Relaxed crystal structures

ZrMnSbN (P4/nmm), relaxed in r2SCAN+rVV10:
{"group": "P4/nmm", "origin": 2, "cell": {"a": 3.912, "c": 9.435}, "sites": [["Zr", "2c", 0.25, 0.25, 0.0965], ["Mn", "2b", 0.75, 0.25, 0.5], ["Sb", "2c", 0.25, 0.25, 0.6961], ["N", "2a", 0.75, 0.25, 0]]}

Mn3C4Sb (C2/m), relaxed in r2SCAN+rVV10:
{"group": "C2/m", "cell": {"a": 8.545, "b": 5.02, "c": 11.246, "beta": 100.35}, "sites": [["Mn", "4i", 0.1598, 0, 0.138], ["Mn", "8j", 0.1079, 0.2498, 0.9285], ["C", "4i", 0.1662, 0, 0.499], ["C", "4i", 0.3334, 0, 0.499], ["C", "8j", 0.0834, 0.25, 0.5], ["Sb", "4i", 0.3282, 0, 0.8097]]}
